Relaxed point defects in Mg2TeSe (Pmmn)

Each is one defect in a periodic cell, named by the atoms that it adds and removes. Nearby atoms may have rearranged, and its site needn't be the most stable one. Unless it was free, the lattice is the bulk crystal's, which may come from another functional.

One Se vacancy (Mg24Se11Te12, charge -2), loosely relaxed in r2SCAN+rVV10:
47
Lattice="0 6.6083 -6.9809 0 -6.6083 -6.9809 -12.038 0 0" pbc="T T T"
Mg -9.011 -0.047 -12.129
Mg -5.012 -0.001 -12.104
Mg -1.011 -0.046 -12.126
Se -11.037 -1.651 -11.011
Se -3.032 -1.658 -11.029
Se -7.002 -1.645 -11.03
Se -8.975 1.484 -9.916
Se -1.077 1.482 -9.905
Se -5.018 1.641 -9.892
Mg -11.044 3.336 -9.26
Mg -7.04 3.254 -8.87
Mg -2.993 3.257 -8.865
Mg -11.031 -3.333 -8.822
Mg -7.037 -3.297 -8.815
Mg -2.991 -3.301 -8.819
Mg -11.041 0.031 -8.822
Mg -7.044 -0.002 -8.819
Mg -2.997 -0.006 -8.814
Te -9.035 4.949 -7.732
Te -0.997 4.961 -7.733
Te -5.017 -1.652 -7.575
Te -5.019 4.956 -7.591
Te -0.943 -1.654 -7.447
Te -9.093 -1.649 -7.447
Te -11.027 -5.157 -6.521
Te -11.043 1.855 -6.522
Te -7.033 -4.919 -6.344
Te -2.985 -4.912 -6.339
Te -7.049 1.612 -6.34
Te -3.003 1.615 -6.341
Mg -5.022 3.307 -5.124
Mg -9.024 3.352 -5.144
Mg -1.024 3.352 -5.148
Mg -9.37 -3.306 -4.965
Mg -5.017 -3.269 -5.037
Mg -0.672 -3.318 -4.973
Mg -9.365 0.016 -4.971
Mg -5.018 -0.035 -5.038
Mg -0.665 0.004 -4.966
Se -7.07 -1.66 -4.019
Se -2.962 -1.644 -4.018
Se -5.016 1.664 -2.912
Se -8.957 1.824 -2.923
Se -1.059 1.822 -2.935
Mg -11.027 -0.029 -2.276
Mg -7.042 0.048 -1.886
Mg -2.994 0.051 -1.888

One Se vacancy (Mg24Se11Te12, charge -1, atomic moments summing to 0.3 μB), relaxed in r2SCAN+rVV10:
47
Lattice="0 6.6083 -6.9809 0 -6.6083 -6.9809 -12.038 0 0" pbc="T T T"
Mg -9.029 -0.037 -12.11
Mg -5.015 -0.009 -12.092
Mg -0.999 -0.038 -12.108
Se -11.036 -1.651 -11.008
Se -3.01 -1.659 -11.028
Se -7.024 -1.644 -11.028
Se -9.003 1.564 -9.919
Se -5.016 1.65 -9.907
Se -1.048 1.556 -9.912
Mg -11.044 3.339 -9.164
Mg -7.032 3.266 -8.857
Mg -2.999 3.269 -8.856
Mg -11.031 -3.34 -8.841
Mg -7.029 -3.31 -8.831
Mg -3.002 -3.315 -8.836
Mg -11.041 0.037 -8.841
Mg -7.033 0.013 -8.835
Mg -3.006 0.008 -8.83
Te -9.044 4.952 -7.681
Te -0.989 4.96 -7.68
Te -5.018 -1.652 -7.578
Te -5.016 4.956 -7.581
Te -0.966 -1.657 -7.508
Te -9.068 -1.646 -7.509
Te -11.033 -5.06 -6.452
Te -11.04 1.758 -6.453
Te -7.039 -4.929 -6.351
Te -2.995 1.628 -6.351
Te -2.987 -4.925 -6.348
Te -7.047 1.623 -6.347
Mg -5.017 -3.271 -5.068
Mg -5.017 -0.032 -5.068
Mg -9.035 3.343 -5.127
Mg -5.019 3.314 -5.111
Mg -1.005 3.342 -5.128
Mg -9.215 -3.287 -5.021
Mg -0.812 -3.292 -5.017
Mg -9.224 -0.011 -5.016
Mg -0.82 -0.016 -5.02
Se -7.059 -1.662 -4.027
Se -2.975 -1.641 -4.028
Se -8.986 1.749 -2.931
Se -5.017 1.656 -2.926
Se -1.032 1.742 -2.938
Mg -11.029 -0.032 -2.18
Mg -7.035 0.037 -1.875
Mg -3.001 0.04 -1.876

One Te vacancy (Mg24Se12Te11, charge -2, atomic moments summing to 0.6 μB), relaxed in r2SCAN+rVV10:
47
Lattice="0 6.6083 -6.9809 0 -6.6083 -6.9809 -12.038 0 0" pbc="T T T"
Mg -10.012 0.59 -12.616
Mg -5.065 -0.039 -12.091
Mg -0.971 -0.122 -12.039
Se -6.93 -1.713 -10.981
Se -3.001 -1.647 -10.992
Se -11.049 -1.753 -10.936
Se -5.016 1.65 -9.941
Se -0.975 1.642 -9.926
Se -9.062 1.661 -9.927
Mg -11.05 0.01 -8.851
Mg -7.055 0.015 -8.931
Mg -2.98 3.288 -8.928
Mg -10.957 -3.453 -8.766
Mg -6.981 -3.332 -8.838
Mg -2.99 -3.341 -8.827
Mg -2.968 0.035 -8.845
Mg -11.02 3.289 -8.848
Mg -7.066 3.265 -8.848
Te -9.01 -1.638 -7.579
Te -4.996 -1.629 -7.571
Te -5.038 4.929 -7.57
Te -1.022 4.937 -7.581
Te -0.948 -1.73 -7.532
Te -9.085 5.026 -7.533
Te -7.109 -4.96 -6.354
Te -3.01 1.642 -6.373
Te -11.034 1.65 -6.354
Te -7.024 1.66 -6.379
Te -2.93 -4.952 -6.35
Mg -0.043 -3.88 -5.604
Mg -4.973 -3.268 -5.11
Mg -9.066 -3.186 -5.057
Mg -1.05 -0.173 -5.063
Mg -9.047 0.017 -5.082
Mg -5.009 -0.018 -5.057
Mg -5.027 3.319 -5.056
Mg -0.984 3.286 -5.081
Mg -8.982 3.478 -5.06
Se -7.035 -1.66 -4.014
Se -11.024 -1.557 -3.956
Se -3.101 -1.593 -4.001
Se -1.105 1.635 -2.984
Se -8.929 1.666 -2.984
Se -5.015 1.65 -2.893
Mg -3.051 0.023 -1.855
Mg -7.042 0.033 -1.848
Mg -11.113 0.14 -1.792

One Te vacancy (Mg24Se12Te11, charge -1, atomic moments summing to 0.3 μB), relaxed in r2SCAN+rVV10:
47
Lattice="0 6.6083 -6.9809 0 -6.6083 -6.9809 -12.038 0 0" pbc="T T T"
Mg -9.934 0.542 -12.541
Mg -5.07 -0.053 -12.076
Mg -1.025 -0.134 -12.083
Se -11.043 -1.67 -11.006
Se -6.948 -1.735 -10.971
Se -2.994 -1.671 -10.989
Se -0.951 1.642 -9.981
Se -9.084 1.661 -9.976
Se -5.015 1.649 -9.93
Mg -10.981 -3.304 -8.87
Mg -11.051 0.034 -8.853
Mg -7.06 0.01 -8.94
Mg -2.974 0.034 -8.853
Mg -11.02 3.268 -8.85
Mg -7.058 3.266 -8.852
Mg -2.973 3.29 -8.94
Mg -6.975 -3.327 -8.814
Mg -3.012 -3.333 -8.805
Te -9.014 -1.633 -7.596
Te -5 -1.611 -7.558
Te -5.029 4.912 -7.558
Te -1.025 4.93 -7.592
Te -0.951 -1.732 -7.542
Te -9.084 5.032 -7.545
Te -2.985 1.642 -6.353
Te -7.052 1.659 -6.358
Te -7.096 -4.971 -6.348
Te -2.94 -4.944 -6.345
Te -11.031 1.652 -6.347
Mg -0.122 -3.829 -5.54
Mg -4.97 -3.256 -5.095
Mg -9.009 -3.174 -5.1
Mg -1.035 -0.165 -5.062
Mg -9.06 0.017 -5.072
Mg -5.005 -0.013 -5.054
Mg -5.032 3.312 -5.054
Mg -0.97 3.286 -5.071
Mg -8.994 3.473 -5.061
Se -11.027 -1.635 -4.023
Se -7.043 -1.638 -4.005
Se -3.083 -1.574 -3.995
Se -5.013 1.648 -2.887
Se -0.974 1.647 -2.885
Se -9.062 1.653 -2.883
Mg -11.097 -0.004 -1.886
Mg -7.019 0.024 -1.824
Mg -3.055 0.016 -1.834

One Te vacancy (Mg24Se12Te11, charge -3, atomic moments summing to 0.3 μB), loosely relaxed in r2SCAN+rVV10:
47
Lattice="0 6.6083 -6.9809 0 -6.6083 -6.9809 -12.038 0 0" pbc="T T T"
Mg -10.021 0.675 -12.696
Mg -0.833 -0.158 -12.092
Mg -5.051 -0.036 -12.107
Se -6.912 -1.704 -10.99
Se -2.979 -1.644 -11.013
Se -11.052 -1.867 -10.862
Se -0.955 1.636 -9.953
Se -9.079 1.663 -9.953
Se -5.018 1.65 -9.944
Mg -7.058 0.037 -8.958
Mg -2.978 3.262 -8.961
Mg -11.042 0.001 -8.878
Mg -2.918 0.028 -8.868
Mg -11.031 3.301 -8.88
Mg -7.116 3.272 -8.867
Mg -6.972 -3.322 -8.834
Mg -2.976 -3.338 -8.83
Mg -10.888 -3.446 -8.65
Te -8.967 -1.566 -7.589
Te -4.981 -1.613 -7.578
Te -5.051 4.915 -7.579
Te -1.071 4.864 -7.588
Te -0.953 -1.707 -7.513
Te -9.081 5.006 -7.514
Te -7.122 -4.964 -6.363
Te -2.914 -4.953 -6.365
Te -3.03 1.625 -6.381
Te -11.038 1.652 -6.359
Te -7.005 1.677 -6.38
Mg -0.008 -3.979 -5.717
Mg -4.984 -3.271 -5.125
Mg -9.202 -3.147 -5.108
Mg -1.046 -0.191 -5.034
Mg -5.023 -0.02 -5.045
Mg -9.057 0.054 -5.044
Mg -0.978 3.249 -5.043
Mg -5.012 3.322 -5.045
Mg -8.987 3.493 -5.036
Se -7.056 -1.662 -4.031
Se -3.123 -1.603 -4.01
Se -11.019 -1.435 -3.878
Se -5.018 1.65 -2.89
Se -1.135 1.605 -2.945
Se -8.898 1.697 -2.946
Mg -3.063 0.015 -1.855
Mg -7.059 0.031 -1.847
Mg -11.186 0.139 -1.661

One interstitial Se atom (Mg24Se13Te12, charge -2), loosely relaxed in r2SCAN+rVV10:
49
Lattice="0 6.6083 -6.9809 0 -6.6083 -6.9809 -12.038 0 0" pbc="T T T"
Mg -9.036 -0.112 -12.125
Mg -1.002 -0.126 -12.119
Mg -5.014 0.047 -11.973
Se -11.04 -2.272 -11.217
Se -7.03 -1.625 -11.01
Se -3.009 -1.625 -11.007
Se -11.042 0.812 -10.857
Se -5.016 1.69 -9.891
Se -8.567 2.06 -9.724
Se -1.472 2.065 -9.715
Mg -11.037 -3.435 -9.089
Mg -11.037 2.978 -9.051
Mg -6.994 -3.323 -8.876
Mg -3.034 -3.322 -8.872
Mg -7.013 0.144 -8.87
Mg -3.021 0.143 -8.866
Mg -6.827 3.465 -8.755
Mg -3.207 3.47 -8.754
Mg -11.036 -0.286 -8.677
Te -8.908 -1.655 -7.646
Te -1.122 -1.654 -7.638
Te -5.017 -1.625 -7.592
Te -9.044 5 -7.544
Te -0.981 5.004 -7.542
Te -5.016 5.122 -7.502
Te -11.029 -4.673 -6.79
Te -11.034 1.451 -6.504
Te -7.03 -4.936 -6.328
Te -2.993 -4.938 -6.327
Te -6.944 1.696 -6.34
Te -3.093 1.693 -6.342
Mg -9.015 3.173 -5.212
Mg -1.021 3.168 -5.217
Mg -5.013 -3.229 -5.083
Mg -8.96 -0.103 -5.149
Mg -1.072 -0.103 -5.148
Mg -9.096 -3.399 -5.044
Mg -0.926 -3.409 -5.037
Mg -5.016 0.018 -5.031
Mg -5.017 3.38 -5.019
Se -11.035 -1.693 -4.063
Se -6.927 -1.557 -4.039
Se -3.102 -1.552 -4.039
Se -8.945 1.531 -3.015
Se -1.088 1.536 -3.014
Se -5.016 1.717 -2.884
Mg -11.03 -0.026 -1.897
Mg -7.071 0.064 -1.868
Mg -2.958 0.064 -1.867

One interstitial Se atom (Mg24Se13Te12, charge -1, atomic moments summing to 0.6 μB), relaxed in r2SCAN+rVV10:
49
Lattice="0 6.6083 -6.9809 0 -6.6083 -6.9809 -12.038 0 0" pbc="T T T"
Mg -8.852 0.135 -12.158
Mg -1.18 0.143 -12.155
Mg -5.016 0.038 -12.07
Se -7.013 -1.603 -11.042
Se -3.019 -1.599 -11.042
Se -11.036 -0.271 -11.013
Se -5.016 1.699 -9.937
Se -8.854 1.914 -9.879
Se -1.179 1.921 -9.883
Mg -7.008 -3.331 -8.92
Mg -3.021 -3.326 -8.918
Mg -7.017 0.123 -8.917
Mg -3.017 0.127 -8.916
Mg -7.001 3.381 -8.856
Mg -3.03 3.385 -8.858
Mg -11.039 3.283 -8.844
Mg -11.043 -3.251 -8.642
Mg -11.021 -0.006 -8.601
Te -8.914 -1.619 -7.621
Te -5.016 -1.601 -7.639
Te -1.115 -1.604 -7.623
Te -5.017 5.01 -7.578
Te -9.056 5.004 -7.507
Te -0.976 5.007 -7.508
Te -6.953 -4.868 -6.402
Te -3.08 -4.868 -6.405
Te -11.036 -4.742 -6.445
Te -11.033 1.538 -6.441
Te -6.952 1.665 -6.405
Te -3.079 1.665 -6.402
Mg -8.847 3.264 -5.174
Mg -1.187 3.271 -5.176
Mg -8.995 -3.204 -5.087
Mg -5.016 -3.204 -5.088
Mg -1.039 -3.197 -5.092
Mg -8.993 -0.008 -5.093
Mg -5.016 0.003 -5.088
Mg -1.037 -0.001 -5.093
Mg -5.017 3.372 -5.091
Se -6.957 -1.6 -4.064
Se -3.075 -1.593 -4.064
Se -11.036 3.72 -4.063
Se -11.035 -1.604 -4.019
Se -5.016 1.708 -2.957
Se -8.866 1.495 -2.904
Se -1.165 1.5 -2.903
Mg -7.011 0.025 -1.874
Mg -3.022 0.029 -1.873
Mg -11.034 0.099 -1.858

One interstitial Te atom (Mg24Se12Te13, charge -2), relaxed in r2SCAN+rVV10:
49
Lattice="0 6.6083 -6.9809 0 -6.6083 -6.9809 -12.038 0 0" pbc="T T T"
Mg -8.85 -0.159 -12.208
Mg -1.187 -0.17 -12.205
Mg -5.014 0.06 -11.958
Se -11.039 -2.343 -11.284
Se -6.997 -1.638 -10.999
Se -3.043 -1.636 -10.999
Te -11.04 0.773 -10.909
Se -5.016 1.694 -9.886
Se -8.545 2.095 -9.7
Se -1.491 2.102 -9.685
Mg -11.04 -3.432 -9.149
Mg -11.034 3.023 -8.993
Mg -6.987 -3.331 -8.875
Mg -3.043 -3.33 -8.874
Mg -7.015 0.159 -8.863
Mg -3.017 0.159 -8.862
Mg -6.796 3.484 -8.747
Mg -3.24 3.49 -8.747
Mg -11.035 -0.322 -8.51
Te -8.86 -1.66 -7.627
Te -1.171 -1.659 -7.622
Te -5.017 -1.617 -7.592
Te -9.045 4.988 -7.566
Te -0.982 4.99 -7.565
Te -5.017 5.157 -7.479
Te -11.025 -4.623 -6.843
Te -11.035 1.473 -6.47
Te -7.004 -4.91 -6.338
Te -3.021 -4.912 -6.336
Te -6.924 1.692 -6.347
Te -3.114 1.688 -6.346
Mg -1.053 3.148 -5.219
Mg -8.982 3.154 -5.212
Mg -5.014 -3.208 -5.066
Mg -8.951 -0.109 -5.145
Mg -1.082 -0.11 -5.143
Mg -9.116 -3.422 -5.035
Mg -0.9 -3.435 -5.026
Mg -5.017 0.018 -5.026
Mg -5.019 3.37 -5.019
Se -11.035 -1.675 -4.054
Se -6.921 -1.551 -4.039
Se -3.11 -1.546 -4.039
Se -8.924 1.525 -3.02
Se -1.109 1.531 -3.019
Se -5.017 1.715 -2.877
Mg -11.031 -0.008 -1.883
Mg -7.065 0.064 -1.883
Mg -2.965 0.066 -1.881

One interstitial Te atom (Mg24Se12Te13, charge -1, atomic moments summing to 0.5 μB), relaxed in r2SCAN+rVV10:
49
Lattice="0 6.6083 -6.9809 0 -6.6083 -6.9809 -12.038 0 0" pbc="T T T"
Mg -8.771 0.104 -12.258
Mg -1.276 0.099 -12.27
Mg -5.018 0.049 -12.055
Se -6.997 -1.607 -11.045
Se -3.036 -1.604 -11.045
Te -11.048 -0.112 -10.866
Se -5.016 1.706 -9.94
Se -8.765 1.989 -9.871
Se -1.272 2.004 -9.868
Mg -6.964 -3.341 -8.944
Mg -3.064 -3.337 -8.946
Mg -7.031 0.144 -8.924
Mg -2.998 0.15 -8.926
Mg -11.036 3.165 -8.908
Mg -6.944 3.416 -8.851
Mg -3.091 3.424 -8.849
Mg -11.041 -3.338 -8.72
Mg -11.027 -0.237 -8.274
Te -5.015 -1.588 -7.653
Te -8.855 -1.688 -7.588
Te -1.176 -1.676 -7.589
Te -5.017 5.046 -7.565
Te -9.057 4.988 -7.528
Te -0.974 4.991 -7.53
Te -11.037 -4.733 -6.478
Te -6.921 -4.854 -6.419
Te -3.115 -4.853 -6.423
Te -11.033 1.574 -6.412
Te -6.953 1.668 -6.409
Te -3.076 1.671 -6.406
Mg -8.819 3.271 -5.161
Mg -1.202 3.272 -5.161
Mg -8.975 -3.218 -5.083
Mg -5.018 -3.179 -5.08
Mg -1.058 -3.213 -5.085
Mg -8.985 -0.01 -5.083
Mg -5.014 0.017 -5.106
Mg -1.045 -0.005 -5.084
Mg -5.015 3.371 -5.105
Se -6.94 -1.566 -4.07
Se -3.09 -1.558 -4.071
Se -11.028 3.772 -4.11
Se -11.034 -1.609 -4.028
Se -5.015 1.706 -2.971
Se -8.873 1.512 -2.91
Se -1.156 1.521 -2.911
Mg -7.026 0.03 -1.88
Mg -3.007 0.036 -1.882
Mg -11.031 0.054 -1.849

One interstitial Mg atom (Mg25Se12Te12, charge +2), loosely relaxed in r2SCAN+rVV10:
49
Lattice="0 6.6083 -6.9809 0 -6.6083 -6.9809 -12.038 0 0" pbc="T T T"
Mg -4.927 -0.1 -11.986
Mg -1.099 -0.101 -11.984
Mg -9.033 -0.041 -11.895
Se -3.012 -1.701 -10.956
Se -11.056 -1.638 -11.012
Se -7.006 -1.638 -11.012
Se -4.999 1.648 -9.897
Se -1.024 1.651 -9.898
Se -9.032 1.649 -9.824
Mg -11.258 -3.245 -8.95
Mg -6.803 -3.247 -8.949
Mg -3.011 -3.328 -8.782
Mg -11.079 0.028 -8.822
Mg -6.984 0.027 -8.825
Mg -3.012 0.043 -8.818
Mg -11.076 3.274 -8.822
Mg -6.986 3.273 -8.822
Mg -3.01 3.258 -8.817
Mg -9.032 -4.943 -7.619
Te -9.033 -1.859 -7.589
Te -9.03 5.157 -7.586
Te -4.996 -1.63 -7.542
Te -1.026 -1.629 -7.54
Te -5 4.931 -7.543
Te -1.026 4.931 -7.54
Te -7.062 1.647 -6.371
Te -10.995 1.654 -6.367
Te -3.014 -4.958 -6.315
Te -3.013 1.649 -6.34
Te -11.196 -4.96 -6.233
Te -6.866 -4.956 -6.236
Mg -9.029 -0.101 -5.161
Mg -9.026 3.401 -5.161
Mg -5.006 -0.002 -5.11
Mg -1.017 -0.001 -5.11
Mg -5.006 3.301 -5.111
Mg -1.019 3.302 -5.111
Mg -4.928 -3.208 -5.003
Mg -1.098 -3.208 -5.004
Mg -9.028 -3.266 -4.909
Se -11.054 -1.67 -4.032
Se -7.005 -1.671 -4.029
Se -3.013 -1.606 -3.976
Se -9.029 1.649 -3.067
Se -4.99 1.649 -2.927
Se -1.031 1.65 -2.928
Mg -11.253 -0.061 -1.965
Mg -6.811 -0.059 -1.967
Mg -3.011 0.019 -1.801

Se in place of one Mg atom (Mg23Se13Te12, charge +2), loosely relaxed in r2SCAN+rVV10:
48
Lattice="0 6.6083 -6.9809 0 -6.6083 -6.9809 -12.038 0 0" pbc="T T T"
Mg -9.041 0.001 -12.078
Mg -0.993 -0.008 -12.068
Mg -5.013 0.054 -12.142
Se -11.038 -1.82 -11.056
Se -6.997 -1.589 -11.045
Se -3.039 -1.595 -11.046
Se -5.019 1.699 -9.977
Se -1.055 1.644 -9.889
Se -8.983 1.656 -9.892
Mg -6.913 -3.366 -9.021
Mg -3.119 -3.369 -9.018
Mg -11.03 -3.501 -8.92
Mg -6.973 0.09 -8.916
Mg -3.075 0.092 -8.918
Mg -11.035 3.241 -8.874
Mg -7.015 3.306 -8.865
Mg -3.022 3.304 -8.859
Se -11.045 -0.185 -8.489
Te -9.015 -1.696 -7.573
Te -1.02 -1.664 -7.571
Te -5.017 -1.633 -7.631
Te -9.036 4.943 -7.566
Te -1.001 4.938 -7.562
Te -5.018 5.031 -7.584
Te -7.089 -4.809 -6.445
Te -2.954 -4.818 -6.43
Te -11.031 1.514 -6.371
Te -7.014 1.65 -6.406
Te -3.023 1.646 -6.395
Te -11.044 -4.955 -6.349
Mg -5.017 3.362 -5.171
Mg -5.022 -3.243 -5.13
Mg -5.021 -0.017 -5.119
Mg -8.868 3.373 -5.099
Mg -1.163 3.37 -5.095
Mg -9.077 -3.295 -4.965
Mg -0.962 -3.3 -4.956
Mg -8.937 -0.038 -5.028
Mg -1.094 -0.035 -5.015
Se -11.037 -1.65 -4.026
Se -7.02 -1.636 -4.037
Se -3.015 -1.643 -4.037
Se -9.013 1.642 -2.975
Se -5.016 1.64 -2.997
Se -1.025 1.65 -2.964
Mg -7.046 0.022 -1.867
Mg -2.989 0.02 -1.862
Mg -11.036 -0.038 -1.839

Se in place of one Mg atom (Mg23Se13Te12, charge -2), loosely relaxed in r2SCAN+rVV10:
48
Lattice="0 6.6083 -6.9809 0 -6.6083 -6.9809 -12.038 0 0" pbc="T T T"
Mg -9.058 -0.167 -12.214
Mg -5.03 -0.095 -12.035
Mg -0.945 -0.012 -11.937
Se -6.992 -1.784 -11.026
Se -11.034 -1.69 -11.038
Se -3.016 -1.674 -10.984
Se -8.54 1.556 -10.355
Se -1.265 1.784 -10.017
Se -4.998 1.605 -9.907
Mg -7.033 -0.052 -8.866
Mg -7.025 3.21 -8.897
Mg -11.403 3.33 -8.947
Mg -3.084 3.271 -8.893
Mg -6.987 -3.4 -8.823
Mg -2.961 -3.323 -8.775
Mg -11.03 -3.136 -8.822
Mg -2.939 0.049 -8.848
Se -10.169 1.306 -8.434
Te -4.985 -1.651 -7.584
Te -9.069 4.871 -7.629
Te -5.046 4.893 -7.592
Te -8.934 -1.783 -7.54
Te -1.02 -1.644 -7.543
Te -1.082 4.989 -7.529
Te -6.957 -5.069 -6.434
Te -11.057 -4.98 -6.379
Te -3.056 -5.033 -6.367
Te -7.064 1.618 -6.378
Te -3.03 1.678 -6.35
Te -11.164 1.518 -5.976
Mg -8.99 -3.32 -5.237
Mg -1.098 -3.296 -5.187
Mg -5.039 -3.329 -5.114
Mg -9.021 -0.102 -5.078
Mg -5.049 -0.019 -5.115
Mg -9.122 3.266 -5.07
Mg -5.052 3.274 -5.09
Mg -1.139 -0.109 -5.025
Mg -1.011 3.364 -5.012
Se -6.994 -1.65 -4.053
Se -11.056 -1.733 -4.015
Se -3.103 -1.616 -4.037
Se -9.01 1.596 -2.892
Se -5.015 1.63 -2.945
Se -1.059 1.637 -2.864
Mg -11.048 0.038 -1.87
Mg -7.04 -0.026 -1.884
Mg -3.083 0.036 -1.866

Se in place of one Mg atom (Mg23Se13Te12, charge -4), loosely relaxed in r2SCAN+rVV10:
48
Lattice="0 6.6083 -6.9809 0 -6.6083 -6.9809 -12.038 0 0" pbc="T T T"
Mg -9.225 -0.163 -11.915
Mg -0.836 -0.14 -11.93
Mg -5.017 0.016 -11.882
Se -11.028 -2.468 -11.189
Se -7.021 -1.633 -10.955
Se -3.015 -1.625 -10.955
Se -11.055 0.369 -10.28
Se -5.02 1.689 -9.833
Se -8.536 2.085 -9.848
Se -1.512 2.106 -9.839
Mg -11.04 2.613 -9.128
Mg -7.088 0.135 -8.869
Mg -2.944 0.14 -8.868
Mg -7.018 -3.309 -8.792
Mg -3.01 -3.302 -8.798
Mg -11.037 -3.097 -8.778
Mg -6.865 3.478 -8.738
Mg -3.183 3.488 -8.732
Te -8.939 -1.657 -7.576
Te -1.092 -1.652 -7.578
Te -5.018 -1.586 -7.558
Te -9.052 5.01 -7.473
Te -0.982 5.016 -7.468
Te -5.022 5.109 -7.471
Te -11.037 1.276 -6.571
Te -11.034 -4.791 -6.511
Te -6.984 -4.997 -6.302
Te -3.048 -4.998 -6.3
Te -6.946 1.695 -6.33
Te -3.088 1.701 -6.326
Mg -9.142 3.022 -5.294
Mg -0.884 3.027 -5.299
Mg -8.965 -3.312 -5.133
Mg -1.063 -3.306 -5.131
Mg -5.018 -3.248 -5.078
Mg -9.04 -0.129 -5.089
Mg -0.996 -0.123 -5.09
Mg -5.015 0.033 -5.026
Mg -5.017 3.393 -4.964
Se -11.038 -1.739 -3.974
Se -6.907 -1.521 -4.02
Se -3.123 -1.512 -4.021
Se -8.953 1.508 -2.938
Se -1.078 1.518 -2.938
Se -5.016 1.728 -2.858
Mg -11.035 0.003 -1.85
Mg -7.088 0.066 -1.82
Mg -2.949 0.071 -1.823

Se in place of one Mg atom (Mg23Se13Te12, charge +1, atomic moments summing to 0.6 μB), relaxed in r2SCAN+rVV10:
48
Lattice="0 6.6083 -6.9809 0 -6.6083 -6.9809 -12.038 0 0" pbc="T T T"
Mg -9.047 0.036 -12.072
Mg -5.024 0.014 -12.12
Mg -0.976 -0.036 -12.041
Se -11.04 -1.835 -11.073
Se -7.009 -1.581 -11.043
Se -3.04 -1.643 -11.019
Se -4.996 1.678 -9.963
Se -8.876 1.795 -9.977
Se -1.04 1.656 -9.899
Mg -6.924 -3.363 -9.016
Mg -11.116 -3.408 -8.89
Mg -3.115 -3.394 -8.932
Mg -3.015 0.036 -8.889
Mg -6.973 0.131 -8.925
Mg -10.99 3.222 -8.936
Mg -6.99 3.34 -8.901
Mg -3.005 3.271 -8.876
Se -10.929 -0.092 -8.415
Te -8.987 -1.628 -7.573
Te -5.057 -1.632 -7.625
Te -0.989 4.912 -7.574
Te -9.031 4.973 -7.586
Te -5.02 4.986 -7.59
Te -1.164 -1.812 -7.521
Te -3.016 -4.969 -6.39
Te -11.056 -4.95 -6.353
Te -7.073 -4.826 -6.449
Te -11.033 1.54 -6.363
Te -3.019 1.632 -6.393
Te -7.026 1.679 -6.395
Mg -5.006 3.349 -5.154
Mg -5.01 -3.266 -5.135
Mg -1.097 -0.088 -5.064
Mg -5.029 -0.018 -5.126
Mg -8.906 3.404 -5.107
Mg -1.164 3.361 -5.074
Mg -1.031 -3.323 -5.018
Mg -9.06 -3.243 -5.039
Mg -8.939 0.001 -4.987
Se -11.035 -1.627 -4.051
Se -6.993 -1.588 -4.058
Se -3.038 -1.66 -4.033
Se -5.016 1.641 -2.991
Se -1.029 1.606 -2.973
Se -9.024 1.692 -2.951
Mg -11.05 -0.011 -1.85
Mg -7.032 0.038 -1.864
Mg -2.986 -0.013 -1.865

Se in place of one Mg atom (Mg23Se13Te12, charge -1, atomic moments summing to 0.6 μB), loosely relaxed in r2SCAN+rVV10:
48
Lattice="0 6.6083 -6.9809 0 -6.6083 -6.9809 -12.038 0 0" pbc="T T T"
Mg -9.076 -0.178 -12.184
Mg -5.015 -0.093 -12.03
Mg -0.961 -0.01 -11.946
Se -11.03 -1.715 -11.064
Se -6.982 -1.778 -11.016
Se -3.019 -1.676 -10.978
Se -8.584 1.533 -10.212
Se -1.307 1.8 -10.034
Se -5.006 1.605 -9.9
Mg -11.406 3.44 -8.966
Mg -6.972 3.228 -8.865
Mg -3.099 3.289 -8.867
Mg -6.996 -3.4 -8.807
Mg -2.954 -3.328 -8.793
Mg -11.017 -3.139 -8.831
Mg -6.965 -0.09 -8.848
Mg -2.953 0.039 -8.838
Se -10.496 1.187 -8.595
Te -4.976 -1.682 -7.57
Te -1.002 -1.644 -7.559
Te -9.092 4.82 -7.638
Te -5.051 4.923 -7.574
Te -8.938 -1.759 -7.536
Te -1.079 5.015 -7.533
Te -6.995 -5.081 -6.377
Te -11.045 -4.975 -6.357
Te -3.055 -5.026 -6.376
Te -7.052 1.608 -6.384
Te -3.016 1.675 -6.348
Te -11.067 1.54 -6.044
Mg -8.996 -3.309 -5.194
Mg -1.111 -3.283 -5.208
Mg -5.023 -3.333 -5.105
Mg -8.963 -0.123 -5.059
Mg -1.118 -0.109 -5.06
Mg -5.036 -0.035 -5.103
Mg -9.038 3.291 -5.055
Mg -5.038 3.279 -5.076
Mg -1.028 3.379 -5.047
Se -11.051 -1.698 -4.048
Se -6.983 -1.677 -4.032
Se -3.092 -1.619 -4.03
Se -9.011 1.597 -2.903
Se -5.022 1.624 -2.933
Se -1.018 1.64 -2.921
Mg -7.055 -0.034 -1.875
Mg -3.076 0.042 -1.886
Mg -11.041 0.065 -1.87

Se in place of one Mg atom (Mg23Se13Te12, charge -3, atomic moments summing to 0.6 μB), relaxed in r2SCAN+rVV10:
48
Lattice="0 6.6083 -6.9809 0 -6.6083 -6.9809 -12.038 0 0" pbc="T T T"
Mg -9.081 0.046 -11.99
Mg -0.971 0.055 -12
Mg -5.019 -0.003 -11.941
Se -11.029 -2.573 -11.089
Se -7.035 -1.648 -10.975
Se -3 -1.641 -10.977
Se -11.051 -0.009 -10.365
Se -5.019 1.679 -9.86
Se -8.651 2.002 -9.906
Se -1.391 2.015 -9.906
Mg -11.039 2.614 -9.031
Mg -7.082 0.102 -8.862
Mg -2.953 0.108 -8.863
Mg -7.038 -3.317 -8.796
Mg -2.993 -3.31 -8.8
Mg -6.937 3.436 -8.783
Mg -3.099 3.443 -8.779
Mg -11.038 -3.167 -8.679
Te -8.957 -1.64 -7.572
Te -5.017 -1.598 -7.573
Te -1.078 -1.631 -7.574
Te -9.063 4.997 -7.469
Te -5.018 5.047 -7.507
Te -0.972 5.002 -7.466
Te -11.036 1.434 -6.47
Te -11.037 -4.801 -6.431
Te -6.954 1.67 -6.353
Te -6.969 -4.975 -6.321
Te -3.071 -4.971 -6.323
Te -3.079 1.675 -6.348
Mg -8.975 3.164 -5.192
Mg -1.05 3.168 -5.194
Mg -8.944 -3.221 -5.139
Mg -5.021 -3.236 -5.066
Mg -1.092 -3.214 -5.141
Mg -9.055 -0.068 -5.095
Mg -0.979 -0.063 -5.095
Mg -5.016 0.02 -5.029
Mg -5.018 3.368 -5
Se -11.037 -1.707 -3.973
Se -6.926 -1.549 -4.02
Se -3.109 -1.54 -4.022
Se -8.935 1.507 -2.903
Se -1.097 1.515 -2.903
Se -5.017 1.718 -2.876
Mg -11.035 -0.011 -1.845
Mg -7.07 0.044 -1.819
Mg -2.967 0.05 -1.821
